Relaxed point defects in Y2Si3O3N4 (P-421m)

Each is one defect in a periodic cell, named by the atoms that it adds and removes. Nearby atoms may have rearranged, and its site needn't be the most stable one. Unless it was free, the lattice is the bulk crystal's, which may come from another functional.

N in place of one Si atom (N33O24Si23Y16, charge -2, atomic moments summing to 0.7 μB), loosely relaxed in r2SCAN:
96
Lattice="-7.592 -7.592 0 7.592 -7.592 0 0 -7.592 9.8049" pbc="T T T"
Si -3.788 -11.361 0.01
Si 3.761 -11.345 0.004
Si -7.565 -7.583 0.01
Si 0.043 -7.626 0.005
Si -4.874 -8.669 0.276
Si -2.659 -6.454 0.278
Si 4.878 -6.509 0.296
N 1.937 -9.449 0.356
O -3.764 -7.561 0.898
N -1.238 -14.583 1.014
N -3.197 -12.625 1.015
N -4.353 -10.082 1.036
N 3.03 -10.056 1.011
N 1.332 -8.357 1.011
N -6.287 -8.147 1.036
O 3.839 -7.549 0.981
N -1.222 -6.99 1.012
N -3.197 -5.018 1.013
O 0.998 -12.402 1.373
O -1.013 -10.391 1.374
O 1.002 -4.776 1.363
O -0.98 -2.795 1.363
Y -1.301 -12.689 2.417
Y -6.301 -10.097 2.45
Y 5.006 -8.835 2.372
Y 2.552 -6.382 2.372
Y -1.263 -5.059 2.43
Y 2.49 -13.903 2.479
Y 1.262 -10.127 2.503
Y -2.517 -8.898 2.48
O -2.794 -14.181 3.543
O -4.818 -8.614 3.527
O -2.773 -6.568 3.482
O 2.807 -8.581 3.556
N 5.042 -10.806 3.826
N 0.58 -6.345 3.825
N -0.59 -16.458 3.873
N 0.581 -13.922 3.888
N -5.071 -11.976 3.873
N 2.5 -11.979 3.905
N -2.534 -10.807 3.888
N -0.592 -8.888 3.905
O -0.035 -11.423 4.024
O -0.017 -3.812 4.016
Si 6.454 -10.283 4.604
Si 1.104 -4.933 4.603
Si 1.085 -12.508 4.658
Si -1.121 -10.303 4.658
Si 0.004 -15.202 4.902
Si -3.816 -11.384 4.902
Si 3.797 -11.382 4.882
Si 0.005 -7.589 4.882
Si 4.913 -14.066 5.121
Si 2.684 -16.295 5.178
Si -2.698 -14.085 5.17
Si 2.696 -8.691 5.179
O 3.813 -15.167 5.669
O -3.794 -15.183 5.815
N 1.273 -15.748 5.916
N -1.273 -14.599 5.912
N -3.213 -12.661 5.913
N 4.4 -12.651 5.88
N -4.36 -10.114 5.916
N 3.21 -10.118 5.912
N 1.27 -8.175 5.913
N -1.264 -6.986 5.88
O -1.135 -17.989 6.229
O -6.601 -12.524 6.228
O 0.969 -12.383 6.284
O -0.996 -10.419 6.285
Y -1.29 -12.677 7.308
Y 6.345 -12.635 7.284
Y -2.49 -16.492 7.36
Y -5.105 -13.877 7.359
Y 2.596 -13.936 7.404
Y 1.283 -10.105 7.353
Y -2.549 -8.791 7.405
Y 1.563 -17.417 7.715
O 3.043 -15.936 8.071
O -4.779 -16.167 8.446
O -2.763 -14.151 8.452
O 4.909 -14.069 8.451
N -2.53 -18.346 8.8
N -0.571 -16.457 8.795
N -6.959 -13.918 8.798
N 0.665 -13.947 8.837
N -5.069 -11.958 8.794
N 2.507 -11.893 8.799
N -2.559 -10.723 8.837
N -0.506 -8.88 8.8
O -0.027 -19.007 8.918
O -0.054 -11.442 8.902
Si 1.098 -20.071 9.539
Si -1.091 -17.882 9.54
Si 1.113 -12.485 9.537
Si -1.097 -10.275 9.537

N in place of one Si atom (N33O24Si23Y16, charge -4, atomic moments summing to 0.7 μB), loosely relaxed in r2SCAN:
96
Lattice="-7.592 -7.592 0 7.592 -7.592 0 0 -7.592 9.8049" pbc="T T T"
Si 0.028 -15.143 0.02
Si 3.838 -11.35 0.113
Si -2.743 -6.525 0.23
N 1.389 -9.373 0.25
Si -4.908 -8.736 0.256
Si 4.874 -6.517 0.315
O -3.682 -7.762 0.863
N -1.256 -6.797 0.935
N -1.234 -14.567 1.021
N -3.185 -12.628 1.019
N -4.476 -10.183 0.99
N 1.076 -8.257 0.997
N -6.274 -8.125 1.033
O 3.799 -7.532 0.973
N -3.402 -5.216 1.012
O 1.031 -4.848 1.314
O 1.008 -12.371 1.381
O -1.18 -10.384 1.354
N 3.648 -10.26 1.35
O -0.88 -2.85 1.358
Y 1.676 -10.115 2.26
Y 5.008 -8.905 2.343
Y -1.278 -12.63 2.421
Y 2.538 -6.396 2.351
Y -1.36 -5.039 2.399
Y 2.527 -13.898 2.45
Y -6.311 -10.136 2.451
Y -2.543 -8.973 2.518
O -4.786 -8.627 3.522
O 2.847 -8.528 3.545
O -2.774 -6.514 3.515
O -2.795 -14.138 3.556
N 0.599 -6.371 3.829
N -0.486 -16.492 3.894
N 0.481 -13.845 3.871
N 2.575 -12.079 3.921
N -5.071 -11.977 3.864
N -2.481 -10.939 3.889
N 5.093 -10.819 3.921
O 0.114 -11.241 3.984
N -0.861 -8.784 4.011
O -0.014 -3.852 4.01
Si 1.092 -12.455 4.616
Si 6.515 -10.289 4.643
Si 1.113 -4.956 4.598
Si -1.104 -10.302 4.652
Si 0.007 -15.17 4.89
Si -3.807 -11.414 4.902
Si 3.817 -11.406 4.909
Si -0.042 -7.569 4.894
Si 2.714 -16.29 5.177
Si -2.714 -14.086 5.175
Si 4.935 -14.042 5.153
Si 2.671 -8.686 5.152
O 3.893 -15.212 5.676
O -3.858 -15.155 5.815
N 1.327 -15.65 5.894
N -1.303 -14.646 5.913
N -3.237 -12.673 5.947
N 4.371 -12.66 5.949
N -4.343 -10.119 5.894
N 3.201 -10.113 5.883
N 1.214 -8.254 5.862
N -1.222 -6.866 5.923
O -6.562 -12.523 6.225
O 0.97 -12.348 6.247
O -1.052 -17.983 6.271
O -0.998 -10.461 6.284
Y -2.555 -16.497 7.332
Y -1.288 -12.668 7.337
Y 6.328 -12.611 7.335
Y 1.281 -10.129 7.295
Y 2.616 -13.948 7.366
Y -5.071 -13.788 7.393
Y -2.557 -8.852 7.425
Y 1.501 -17.359 7.766
O 3.065 -15.954 8.077
O -4.832 -16.219 8.427
O -2.877 -14.183 8.403
O 4.92 -14.089 8.466
N 0.584 -13.917 8.706
N 2.521 -19.412 8.839
N -2.57 -18.378 8.755
N -0.797 -16.36 8.796
N -6.927 -13.871 8.825
N 2.55 -12.007 8.751
N -2.45 -10.92 8.821
N -0.55 -8.858 8.825
O -0.071 -18.968 8.934
O 0.06 -11.383 8.873
Si -1.162 -17.838 9.534
Si 1.133 -12.522 9.488
Si -1.052 -10.305 9.537
Si 1.106 -19.995 9.553
Si -0.077 -15.113 9.745
Si 3.794 -11.417 9.786

Y in place of one O atom (N32O23Si24Y17, charge +1, atomic moments summing to 1.4 μB), loosely relaxed in r2SCAN:
96
Lattice="-7.592 -7.592 0 7.592 -7.592 0 0 -7.592 9.8049" pbc="T T T"
Si 0.01 -15.162 0.012
Si -3.79 -11.374 0.01
Si 2.716 -8.559 0.169
Si -4.92 -8.697 0.303
Si -2.76 -6.472 0.264
Si 4.95 -6.46 0.273
N 2.812 -10.168 0.569
N 1.401 -7.789 0.93
O 3.985 -7.708 0.868
O -3.879 -7.528 0.945
N -3.227 -4.963 0.916
N -1.186 -14.447 1.043
N -3.245 -12.668 1.034
N -1.322 -7.035 0.986
N -4.354 -10.101 1.051
N -6.365 -8.231 1.06
O 1.163 -12.525 1.361
O -1.044 -10.348 1.394
O 0.978 -4.766 1.362
O -1.107 -2.791 1.398
Y 0.877 -9.468 2.4
Y 2.625 -6.192 2.388
Y -1.15 -5.245 2.423
Y -1.249 -12.565 2.467
Y 3.534 -11.044 2.496
Y -6.273 -10.179 2.481
Y -2.604 -8.883 2.506
Y 5.572 -8.52 2.504
Y 2.289 -14.099 2.567
O -2.761 -14.162 3.533
O -4.812 -8.602 3.572
O -2.724 -6.53 3.571
N 0.405 -13.849 3.944
N -5.085 -11.943 3.878
N -2.506 -10.871 3.908
N 0.634 -6.392 3.853
N -0.372 -16.54 3.999
O 0.112 -11.25 4.01
N -0.753 -8.799 3.951
O -0.051 -3.902 4.009
N 5.049 -10.781 4.125
N 2.646 -12.283 4.187
Si 1.113 -4.956 4.623
Si 1.055 -12.461 4.696
Si -1.116 -10.284 4.669
Si 6.559 -10.331 4.723
Si -3.806 -11.41 4.929
Si -0.002 -7.593 4.95
Si 0.008 -15.174 5.01
Si 2.605 -8.836 5.016
Si 2.703 -16.269 5.222
Si -2.732 -14.137 5.187
Si 4.946 -14.056 5.214
Si 3.825 -11.45 5.225
O -3.842 -15.273 5.688
O 3.849 -15.184 5.771
N -3.251 -12.712 5.918
N -4.402 -10.122 5.927
N 1.242 -8.23 5.94
N 1.333 -15.646 5.987
N -1.337 -14.703 5.969
N -1.228 -6.976 5.964
N 4.472 -12.704 6.126
N 3.167 -10.144 6.069
O -6.593 -12.469 6.242
O -0.887 -18.006 6.348
O 0.886 -12.346 6.316
O -1.022 -10.369 6.292
Y -5.128 -14.021 7.29
Y 2.514 -13.85 7.35
Y -1.308 -12.665 7.339
Y 1.322 -17.671 7.416
Y -2.538 -16.482 7.368
Y 6.412 -12.712 7.396
Y 1.252 -10.058 7.364
Y -2.47 -8.792 7.371
O 2.843 -15.971 8.351
O -2.836 -14.235 8.446
O -4.827 -16.188 8.483
O 4.88 -14.148 8.461
N -5.079 -12.111 8.588
N 0.445 -13.797 8.711
N -2.528 -10.78 8.693
N -2.504 -18.366 8.827
N -0.467 -16.47 8.822
N -6.991 -13.951 8.773
N 2.52 -11.968 8.819
N -0.678 -8.813 8.865
O 0.036 -19.005 9.006
O -0.01 -11.303 8.953
Si 1.165 -20.139 9.524
Si 1.068 -12.445 9.517
Si -3.872 -11.396 9.51
Si -1.072 -17.867 9.55
Si -1.165 -10.264 9.56
Si -0.01 -15.084 9.735

Y in place of one O atom (N32O23Si24Y17, charge +3), loosely relaxed in r2SCAN:
96
Lattice="-7.592 -7.592 0 7.592 -7.592 0 0 -7.592 9.8049" pbc="T T T"
Si -2.742 -6.614 0.174
Si -4.977 -8.716 0.295
Si 2.747 -8.669 0.311
Si 4.913 -6.466 0.274
N -3.107 -5.077 0.723
N 3.113 -10.219 0.946
O -3.931 -7.546 0.915
N -1.38 -7.325 0.901
N -1.219 -14.472 1.041
N -3.247 -12.65 1.02
N -4.406 -10.118 1.05
N 1.326 -8.054 1.044
O 3.928 -7.667 0.969
N -6.414 -8.244 1.08
O 1.048 -12.418 1.378
O -0.997 -10.376 1.361
O 0.995 -4.852 1.406
O -1.316 -2.716 1.41
Y -1.295 -12.532 2.434
Y 1.127 -9.938 2.433
Y -2.645 -9.018 2.375
Y 2.167 -14.148 2.466
Y 4.217 -11.455 2.492
Y -6.301 -10.21 2.505
Y 2.696 -6.178 2.463
Y -0.744 -5.924 2.478
Y 5.597 -8.47 2.568
O -2.776 -14.117 3.536
O -4.804 -8.56 3.54
O -2.786 -6.182 3.491
N -5.116 -11.823 3.905
N -2.517 -10.813 3.868
N -0.674 -8.738 3.86
N -0.274 -16.552 3.98
N 0.496 -13.841 3.955
N 2.567 -11.878 3.982
O 0.033 -11.263 4.007
N 0.855 -6.408 3.954
O -0.198 -4.015 4
N 4.975 -10.39 4.244
Si -1.132 -10.199 4.628
Si 1.08 -12.403 4.666
Si 6.578 -10.307 4.728
Si 1.117 -4.888 4.669
Si -3.789 -11.337 4.935
Si 0.057 -15.163 5.021
Si 0.022 -7.578 4.97
Si 4.894 -13.902 5.146
Si 2.561 -8.73 5.092
Si 2.731 -16.215 5.193
Si -2.731 -14.087 5.197
Si 3.733 -11.244 5.215
O -3.883 -15.175 5.704
O 3.862 -15.092 5.697
N -1.242 -6.808 5.819
N -1.33 -14.699 5.919
N -3.209 -12.643 5.909
N -4.326 -10.036 5.933
N 1.367 -15.628 6.01
N 4.347 -12.578 6.047
N 1.195 -8.178 6.025
N 3.083 -10.031 6.144
O -1.028 -10.3 6.249
O -0.865 -18.028 6.343
O -6.572 -12.393 6.282
O 0.945 -12.34 6.29
Y -2.56 -16.494 7.308
Y -5.15 -13.987 7.335
Y -1.314 -12.673 7.344
Y -2.521 -8.81 7.345
Y 1.312 -17.692 7.363
Y 2.506 -13.863 7.392
Y 6.338 -12.662 7.358
Y 1.184 -10.038 7.411
O -2.845 -14.336 8.358
O -4.905 -16.187 8.491
O 2.837 -16.131 8.491
O 4.815 -14.167 8.458
N -2.567 -10.749 8.646
N -0.417 -16.553 8.716
N -5.145 -11.978 8.665
N -2.557 -18.326 8.82
N -6.973 -13.957 8.807
N 0.475 -13.876 8.79
N 2.471 -11.969 8.828
N -0.681 -8.835 8.845
O -0.056 -19.065 8.96
O -0.079 -11.359 9.041
Si 1.098 -20.111 9.535
Si -1.09 -17.882 9.508
Si -3.837 -11.407 9.534
Si 1.046 -12.483 9.552
Si -1.228 -10.258 9.563
Si 0.029 -15.253 9.71
Si 7.573 -15.181 9.803
Si 3.761 -11.37 9.796

Y in place of one O atom (N32O23Si24Y17, charge +5), loosely relaxed in r2SCAN:
96
Lattice="-7.592 -7.592 0 7.592 -7.592 0 0 -7.592 9.8049" pbc="T T T"
Si -2.749 -6.596 0.183
Si 4.902 -6.454 0.229
Si -5.009 -8.701 0.263
Si 2.756 -8.659 0.341
N -3.208 -5.092 0.759
O -3.929 -7.567 0.877
N -1.381 -7.308 0.888
N -1.209 -14.419 0.967
N -3.264 -12.63 0.963
N 3.103 -10.21 0.996
N -4.45 -10.111 1.018
O 3.944 -7.655 0.979
N -6.43 -8.21 1.086
N 1.325 -8.065 1.085
O 1.011 -12.379 1.376
O -1.023 -10.404 1.35
O 0.977 -4.872 1.411
O -1.328 -2.726 1.427
Y 1.041 -10.069 2.302
Y 2.216 -14.127 2.43
Y -1.324 -12.522 2.408
Y -2.69 -9.027 2.358
Y 2.719 -6.068 2.396
Y 4.292 -11.417 2.512
Y -6.29 -10.209 2.504
Y 5.774 -8.4 2.502
Y -0.719 -6.012 2.52
O -2.79 -14.136 3.506
O -4.794 -8.555 3.529
O -2.817 -6.196 3.463
N -2.542 -10.817 3.847
N -0.67 -8.76 3.801
N 0.564 -13.834 3.949
N -5.14 -11.803 3.892
N -0.218 -16.565 3.989
N 2.549 -11.702 4.009
O -0.009 -11.29 3.981
N 0.951 -6.462 3.975
O -0.249 -4.064 4.023
N 4.95 -10.27 4.288
Si -1.152 -10.209 4.607
Si 1.086 -12.368 4.661
Si 6.585 -10.292 4.732
Si 1.118 -4.907 4.672
Si -3.808 -11.327 4.92
Si 0.022 -7.617 4.905
Si 0.103 -15.151 5.01
Si 4.905 -13.928 5.115
Si 2.74 -16.212 5.183
Si -2.706 -14.063 5.154
Si 3.771 -11.23 5.235
O -3.89 -15.159 5.676
O 3.889 -15.112 5.692
Si 2.653 -8.767 5.65
N -1.205 -6.816 5.758
N -1.316 -14.681 5.878
N -3.237 -12.653 5.889
N -4.332 -10.039 5.931
N 1.128 -8.368 5.949
N 1.388 -15.611 6.021
N 4.38 -12.593 5.999
O -1.065 -10.319 6.234
O -0.841 -18.014 6.347
O -6.551 -12.399 6.286
O 0.938 -12.31 6.287
N 3.202 -10.118 6.359
Y -1.331 -12.672 7.326
Y 6.356 -12.682 7.315
Y -2.551 -8.843 7.346
Y 1.327 -17.679 7.362
Y -2.373 -16.451 7.354
Y 2.506 -13.884 7.388
Y -5.077 -13.838 7.401
Y 1.097 -10.166 7.525
O -2.826 -14.289 8.353
O 4.803 -14.177 8.417
O -4.987 -16.142 8.456
O 2.833 -16.139 8.517
N -0.4 -16.573 8.745
N -5.182 -11.922 8.689
N -2.601 -10.753 8.675
N -2.585 -18.278 8.805
N -6.946 -13.953 8.773
N 0.508 -13.914 8.783
N 2.416 -11.935 8.807
N -0.655 -8.876 8.844
O -0.11 -19.095 8.95
O -0.151 -11.43 9.067
Si 1.06 -20.103 9.534
Si -1.115 -17.904 9.503
Si 1.026 -12.515 9.559
Si -3.871 -11.39 9.578
Si -1.256 -10.276 9.581
Si 0.042 -15.26 9.73
Si 3.73 -11.341 9.755
Si -0.004 -7.581 9.762

Y in place of one O atom (N32O23Si24Y17, charge -1), loosely relaxed in r2SCAN:
96
Lattice="-7.592 -7.592 0 7.592 -7.592 0 0 -7.592 9.8049" pbc="T T T"
Si 2.716 -8.567 0.214
Si 4.914 -6.438 0.249
Si -4.927 -8.675 0.268
Si -2.764 -6.42 0.307
N 2.82 -10.145 0.74
N -1.164 -14.313 0.932
N 1.391 -7.771 0.905
O 4.018 -7.725 0.871
O -3.895 -7.508 0.924
N -3.293 -12.661 1.015
N -4.354 -10.079 1.013
N -6.381 -8.207 1.014
N -1.338 -7.022 1.011
N -3.279 -4.95 1.044
O 1.075 -12.533 1.341
O -1.072 -10.317 1.372
O 0.961 -4.747 1.358
O -1.061 -2.74 1.424
Y -1.253 -12.495 2.414
Y -6.249 -10.177 2.445
Y 2.617 -6.262 2.432
Y 2.359 -14.002 2.543
Y 0.913 -9.431 2.467
Y -2.612 -8.854 2.502
Y 5.829 -8.326 2.459
Y -1.168 -5.238 2.553
Y 3.667 -10.774 2.704
O -2.66 -14.06 3.526
O -4.845 -8.609 3.562
O -2.788 -6.664 3.595
N 0.42 -13.885 3.926
N -5.032 -12.026 3.873
N -2.535 -10.817 3.907
N 0.547 -6.334 3.873
N -0.406 -16.55 4.036
O 0.049 -11.302 4.008
N -0.744 -8.796 3.957
O 0.105 -3.779 3.982
N 2.633 -12.31 4.154
N 5.248 -11.418 4.207
Si 1.13 -4.93 4.62
Si 1.045 -12.481 4.675
Si 6.5 -10.385 4.706
Si -1.127 -10.277 4.667
Si 2.635 -8.861 4.798
Si -3.803 -11.427 4.918
Si 0.004 -15.177 5.023
Si 0.016 -7.589 4.954
Si 2.677 -16.309 5.206
Si -2.715 -14.121 5.175
Si 4.91 -14.13 5.238
Si 3.831 -11.613 5.254
O -3.876 -15.206 5.654
O 3.881 -15.323 5.789
N -3.207 -12.686 5.928
N -4.488 -10.182 5.904
N 3.316 -10.146 5.933
N 1.291 -8.254 5.879
N 1.334 -15.648 5.996
N -1.326 -14.677 5.986
N -1.227 -6.973 5.971
N 4.297 -12.872 6.238
O -6.577 -12.457 6.243
O -0.879 -18.045 6.345
O 0.893 -12.346 6.297
O -1.041 -10.368 6.294
Y -2.546 -16.505 7.251
Y -5.085 -13.993 7.273
Y 1.328 -10.075 7.253
Y 1.289 -17.706 7.394
Y 2.48 -13.919 7.389
Y -1.321 -12.65 7.361
Y 6.37 -12.717 7.382
Y -2.495 -8.834 7.413
O -4.814 -16.18 8.446
O 2.835 -16.063 8.385
O 4.821 -14.19 8.449
O -2.849 -14.126 8.484
N -6.972 -13.927 8.707
N 0.405 -13.772 8.723
N -5.083 -12.043 8.65
N -2.519 -18.393 8.789
N -0.491 -16.451 8.81
N 2.496 -11.958 8.794
N -2.553 -10.771 8.797
O -0.003 -11.255 8.934
N -0.711 -8.784 8.865
O 0.002 -18.996 8.984
Si 1.135 -20.12 9.514
Si -1.107 -17.843 9.528
Si 1.047 -12.42 9.521
Si -3.895 -11.379 9.649
Si -1.151 -10.238 9.587
Si -0.036 -15.073 9.744
Si 0.018 -22.711 9.755
Si 3.779 -11.371 9.787

Y in place of one O atom (N32O23Si24Y17, charge -3), loosely relaxed in r2SCAN:
96
Lattice="-7.592 -7.592 0 7.592 -7.592 0 0 -7.592 9.8049" pbc="T T T"
Si -4.906 -8.644 0.263
Si 2.704 -8.598 0.253
Si 4.957 -6.464 0.27
Si -2.742 -6.397 0.316
N 2.886 -10.149 0.85
N 1.35 -7.828 0.925
O 3.977 -7.687 0.865
O -3.895 -7.463 0.909
N -1.154 -14.412 0.985
N -3.23 -12.655 1.006
N -4.323 -10.049 0.995
N -6.345 -8.162 1.001
N -1.353 -7.066 1.022
N -3.219 -4.917 1.056
O 1.056 -12.503 1.332
O -0.913 -2.61 1.305
O -1.008 -10.329 1.36
O 0.921 -4.75 1.363
Y -1.222 -12.538 2.413
Y 2.604 -6.236 2.386
Y -6.333 -10.103 2.456
Y 1.046 -9.535 2.518
Y -2.608 -8.817 2.493
Y 2.384 -13.985 2.56
Y 5.68 -8.448 2.585
Y -1.223 -5.199 2.577
Y 3.83 -10.746 2.868
O -2.712 -14.067 3.536
O -4.848 -8.595 3.528
O -2.872 -6.729 3.501
N -5.052 -11.976 3.843
N -0.266 -16.528 3.949
N 0.403 -13.844 3.909
N -2.52 -10.827 3.893
N -0.716 -8.786 3.906
N 0.624 -6.344 3.864
O 0.036 -3.785 3.927
O 0.074 -11.267 4.01
N 2.605 -12.3 4.197
Si 6.238 -10.393 4.497
N 5.288 -12.049 4.562
Si -1.125 -10.25 4.641
Si 1.1 -4.882 4.58
Si 1.021 -12.478 4.699
Si -3.814 -11.414 4.892
Si 2.764 -9.029 4.931
Si 0.016 -7.57 4.926
Si 0.031 -15.192 4.96
Si 4.911 -13.888 5.14
Si 2.73 -16.258 5.175
Si -2.726 -14.139 5.18
Si 3.745 -11.679 5.417
O 3.955 -15.298 5.697
O -3.854 -15.248 5.715
N 1.303 -8.315 5.799
N -1.308 -14.679 5.943
N -3.245 -12.698 5.912
N -4.477 -10.152 5.875
N -1.237 -6.911 5.907
N 1.369 -15.608 5.971
O -0.944 -17.988 6.232
O -6.571 -12.395 6.216
N 3.245 -10.238 6.21
O 0.835 -12.352 6.314
O -1.062 -10.343 6.267
N 4.084 -12.963 6.442
Y -2.49 -16.585 7.161
Y 1.241 -17.699 7.274
Y -5.08 -13.96 7.286
Y -1.329 -12.655 7.347
Y 6.314 -12.653 7.294
Y 1.27 -10.031 7.337
Y -2.47 -8.743 7.35
Y 2.413 -13.998 7.449
O -4.831 -16.111 8.445
O 2.801 -16.111 8.419
O 4.913 -14.246 8.478
O -2.833 -14.051 8.493
N -6.975 -13.893 8.707
N -5.054 -12.014 8.684
N -0.586 -8.772 8.743
N -2.508 -18.4 8.79
N -0.513 -16.448 8.782
N 0.36 -13.78 8.754
N -2.564 -10.677 8.802
O 0.016 -18.974 8.934
N 2.475 -11.981 8.857
O -0.038 -11.289 8.881
Si 1.138 -20.09 9.503
Si -1.092 -17.848 9.52
Si 1.013 -12.425 9.539
Si -1.115 -10.176 9.512
Si 3.727 -18.93 9.699
Si -7.553 -15.117 9.75
Si -0.06 -15.099 9.759
Si 3.786 -11.369 9.793

Y in place of one O atom (N32O23Si24Y17, charge +2, atomic moments summing to 0.8 μB), loosely relaxed in r2SCAN:
96
Lattice="-7.592 -7.592 0 7.592 -7.592 0 0 -7.592 9.8049" pbc="T T T"
Si -0.009 -15.175 0.011
Si -2.733 -6.626 0.166
Si -4.973 -8.717 0.3
Si 2.762 -8.673 0.297
Si 4.919 -6.453 0.272
N -3.139 -5.098 0.696
N 3.167 -10.199 0.935
O -3.914 -7.563 0.913
N -1.372 -7.314 0.909
N -1.221 -14.477 1.042
N -3.236 -12.638 1.018
N 1.341 -8.091 1.037
O 3.914 -7.637 0.956
N -4.408 -10.118 1.054
N -6.4 -8.229 1.087
O 1.067 -12.406 1.382
O -0.994 -10.379 1.367
O 1.024 -4.81 1.388
O -1.255 -2.692 1.393
Y -1.298 -12.54 2.439
Y 1.171 -9.967 2.437
Y -2.605 -8.963 2.405
Y -0.838 -5.725 2.422
Y 2.234 -14.135 2.494
Y 4.254 -11.494 2.513
Y -6.302 -10.187 2.511
Y 2.636 -6.185 2.45
Y 5.53 -8.5 2.551
O -2.789 -14.125 3.535
O -2.906 -6.364 3.486
O -4.822 -8.58 3.561
N 0.515 -13.85 3.949
N -5.105 -11.844 3.906
N -2.515 -10.812 3.878
N -0.65 -8.777 3.864
N 0.804 -6.378 3.927
N -0.314 -16.523 3.962
N 2.564 -11.895 4.007
O 0.029 -11.293 4.009
O -0.149 -3.949 4.035
N 4.958 -10.354 4.272
Si -1.121 -10.219 4.632
Si 1.083 -12.42 4.675
Si 6.568 -10.281 4.732
Si 1.117 -4.888 4.67
Si -3.79 -11.345 4.933
Si 0.014 -7.569 4.929
Si 0.047 -15.161 5.004
Si 4.86 -13.948 5.134
Si 2.557 -8.727 5.091
Si 2.713 -16.235 5.21
Si -2.735 -14.089 5.193
Si 3.724 -11.245 5.218
O -3.876 -15.183 5.712
O 3.831 -15.112 5.753
N -1.264 -6.834 5.8
N -1.326 -14.681 5.917
N -3.214 -12.648 5.914
N -4.335 -10.055 5.942
N 1.34 -15.651 6.01
N 4.357 -12.592 6.021
N 1.192 -8.151 6.008
N 3.064 -10.035 6.149
O -0.868 -18.013 6.349
O -6.578 -12.405 6.288
O 0.932 -12.359 6.299
O -1.019 -10.317 6.256
Y -2.553 -16.494 7.306
Y -5.149 -13.981 7.335
Y -1.31 -12.679 7.344
Y 6.342 -12.675 7.334
Y -2.518 -8.817 7.343
Y 1.299 -17.696 7.375
Y 2.496 -13.878 7.397
Y 1.176 -10.019 7.405
O -2.837 -14.353 8.348
O -4.911 -16.182 8.493
O 2.849 -16.121 8.475
O 4.83 -14.159 8.454
N -2.549 -10.757 8.645
N -0.412 -16.549 8.73
N -5.152 -11.941 8.662
N -2.56 -18.308 8.82
N -6.956 -13.954 8.818
N 0.495 -13.88 8.807
N 2.49 -11.969 8.814
N -0.664 -8.825 8.835
O -0.075 -19.078 8.966
O -0.063 -11.356 9.017
Si 1.105 -20.1 9.54
Si -1.092 -17.878 9.518
Si 1.066 -12.472 9.541
Si -3.829 -11.4 9.542
Si -1.207 -10.251 9.552
Si 0.035 -15.252 9.743
Si 3.766 -11.361 9.8

Y in place of one O atom (N32O23Si24Y17, charge +4, atomic moments summing to 0.5 μB), loosely relaxed in r2SCAN:
96
Lattice="-7.592 -7.592 0 7.592 -7.592 0 0 -7.592 9.8049" pbc="T T T"
Si -2.746 -6.609 0.177
Si -4.99 -8.711 0.291
Si 2.753 -8.664 0.326
Si 4.908 -6.46 0.252
N -3.15 -5.084 0.732
O -3.932 -7.553 0.905
N -1.383 -7.324 0.896
N -1.212 -14.441 1.005
N -3.253 -12.639 0.994
N 3.108 -10.217 0.968
N -4.418 -10.115 1.046
O 3.935 -7.659 0.978
N -6.424 -8.231 1.087
N 1.322 -8.066 1.062
O 1.025 -12.387 1.375
O -1.007 -10.389 1.352
O 0.983 -4.863 1.411
O -1.323 -2.717 1.416
Y -1.309 -12.528 2.426
Y 1.081 -10.025 2.35
Y -2.667 -9.02 2.372
Y 2.714 -6.104 2.42
Y 2.197 -14.128 2.453
Y 4.27 -11.436 2.491
Y -6.294 -10.21 2.51
Y 5.712 -8.428 2.533
Y -0.719 -5.997 2.513
O -2.794 -14.135 3.52
O -4.797 -8.553 3.536
O -2.8 -6.19 3.473
N -0.645 -8.747 3.842
N 0.516 -13.845 3.945
N -5.124 -11.804 3.899
N -2.521 -10.807 3.865
N -0.24 -16.57 3.991
N 2.562 -11.824 3.972
O 0.018 -11.278 3.995
N 0.926 -6.439 3.971
O -0.227 -4.05 4.012
N 4.957 -10.328 4.262
Si -1.13 -10.201 4.622
Si 1.082 -12.398 4.659
Si 6.576 -10.309 4.731
Si 1.124 -4.896 4.673
Si -3.794 -11.329 4.932
Si 0.077 -15.163 5.018
Si 0.032 -7.589 4.96
Si 4.894 -13.907 5.128
Si 2.737 -16.211 5.19
Si -2.724 -14.083 5.176
Si 3.738 -11.241 5.211
Si 2.575 -8.74 5.319
O -3.882 -15.176 5.702
O 3.876 -15.097 5.695
N -1.227 -6.796 5.781
N -1.327 -14.698 5.898
N -3.221 -12.65 5.896
N -4.325 -10.034 5.935
N 1.379 -15.617 6.016
N 4.355 -12.579 6.023
N 1.164 -8.207 6.054
O -1.032 -10.303 6.245
N 3.093 -10.071 6.209
O -0.863 -18.029 6.345
O -6.56 -12.392 6.285
O 0.943 -12.338 6.283
Y -2.5 -16.48 7.326
Y -1.321 -12.68 7.336
Y 6.341 -12.665 7.335
Y -2.536 -8.823 7.346
Y 1.317 -17.687 7.361
Y -5.124 -13.936 7.365
Y 2.503 -13.871 7.39
Y 1.146 -10.09 7.474
O -2.838 -14.323 8.356
O 4.808 -14.169 8.439
O -4.928 -16.179 8.486
O 2.835 -16.132 8.505
N -0.418 -16.558 8.721
N -5.162 -11.952 8.672
N -2.584 -10.746 8.656
N -2.573 -18.309 8.808
N -6.957 -13.955 8.796
N 0.488 -13.893 8.789
N 2.443 -11.949 8.823
N -0.669 -8.851 8.846
O -0.081 -19.076 8.952
O -0.115 -11.39 9.051
Si 1.082 -20.103 9.531
Si -1.105 -17.889 9.499
Si -3.852 -11.401 9.549
Si 1.032 -12.495 9.557
Si -1.243 -10.264 9.569
Si 0.032 -15.259 9.717
Si 7.583 -15.176 9.786
Si 3.747 -11.355 9.779
